Relaxed structures: P42/n Ag4SiO4(110) on P212121 Ag2SiO3(010)

1 cell of Ag4SiO4(110) on 1 of Ag2SiO3(010), with [001] along [100]; the film is strained by −2.7% and −4.9% in the plane and +4.8% along its normal. The learned potential PET-MAD placed the film on the substrate, for up to three pairs of terminations. DFT then relaxed up to 6 Å on each side of the interface, with the rest of the substrate held and the rest of the film rigid, and the same atoms of each slab alone.

The strained slab of P42/n Ag4SiO4(110) alone (40 Ag, 40 O and 10 Si atoms), relaxed in r2SCAN+rVV10:
90
Lattice="4.551 0 0 0 9.9527 0 0 0 40.32" pbc="T T F"
Ag 0.863 1.385 7.234
Ag 3.749 6.362 7.231
O 3.963 2.934 7.839
O 0.65 7.91 7.839
Ag 0.852 4.371 8.186
Ag 3.761 9.347 8.188
O 2.46 0.968 8.624
O 2.154 5.945 8.622
Si 3.287 2.262 9.17
Si 1.326 7.238 9.169
O 2.315 3.399 9.824
O 2.297 8.375 9.824
O 4.275 1.776 10.39
O 0.338 6.752 10.388
Ag 1.05 0.089 10.5
Ag 3.563 5.064 10.498
Ag 1.342 3.253 11.653
Ag 3.273 8.23 11.652
Ag 3.292 1.14 12.237
Ag 1.322 6.118 12.235
O 0.352 2.695 13.425
Ag 3.614 4.359 13.443
O 4.259 7.673 13.426
Ag 1.001 9.334 13.443
O 2.213 1 14.109
O 2.399 5.978 14.107
Si 1.262 2.191 14.685
Si 3.35 7.165 14.687
O 2.218 3.376 15.263
O 2.398 8.352 15.266
Ag 3.612 0.022 15.94
O 0.349 1.691 15.944
Ag 0.999 4.991 15.938
O 4.262 6.66 15.945
Ag 3.254 3.237 17.1
Ag 1.356 8.209 17.099
Ag 1.351 1.153 17.754
Ag 3.26 6.126 17.756
O 4.259 2.697 18.906
Ag 1.001 4.357 18.923
O 0.352 7.671 18.905
Ag 3.614 9.335 18.923
O 2.399 1.002 19.587
O 2.213 5.977 19.589
Si 3.35 2.189 20.167
Si 1.262 7.167 20.165
O 2.398 3.376 20.746
O 2.218 8.352 20.742
Ag 0.999 0.015 21.417
O 4.262 1.684 21.424
Ag 3.612 4.998 21.42
O 0.349 6.668 21.424
Ag 1.356 3.233 22.579
Ag 3.254 8.214 22.579
Ag 3.26 1.15 23.236
Ag 1.351 6.13 23.234
O 0.352 2.695 24.384
Ag 3.614 4.359 24.403
O 4.259 7.673 24.385
Ag 1.001 9.334 24.402
O 2.213 1 25.068
O 2.399 5.978 25.066
Si 1.262 2.191 25.645
Si 3.35 7.165 25.646
O 2.218 3.376 26.222
O 2.398 8.352 26.226
Ag 3.612 0.022 26.899
O 0.349 1.691 26.904
Ag 0.999 4.991 26.897
O 4.262 6.66 26.904
Ag 3.254 3.237 28.059
Ag 1.356 8.209 28.059
Ag 1.335 1.169 28.678
Ag 3.276 6.146 28.681
Ag 1.039 4.334 29.81
Ag 3.571 9.308 29.822
O 4.242 2.66 29.918
O 0.363 7.633 29.916
O 2.316 1.016 30.498
O 2.293 5.996 30.5
Si 3.275 2.163 31.148
Si 1.327 7.138 31.148
O 2.451 3.457 31.703
O 2.143 8.435 31.71
Ag 0.826 0.04 32.13
Ag 3.771 5.014 32.128
O 3.955 1.493 32.48
O 0.644 6.464 32.477
Ag 0.859 3.02 33.085
Ag 3.74 7.991 33.081
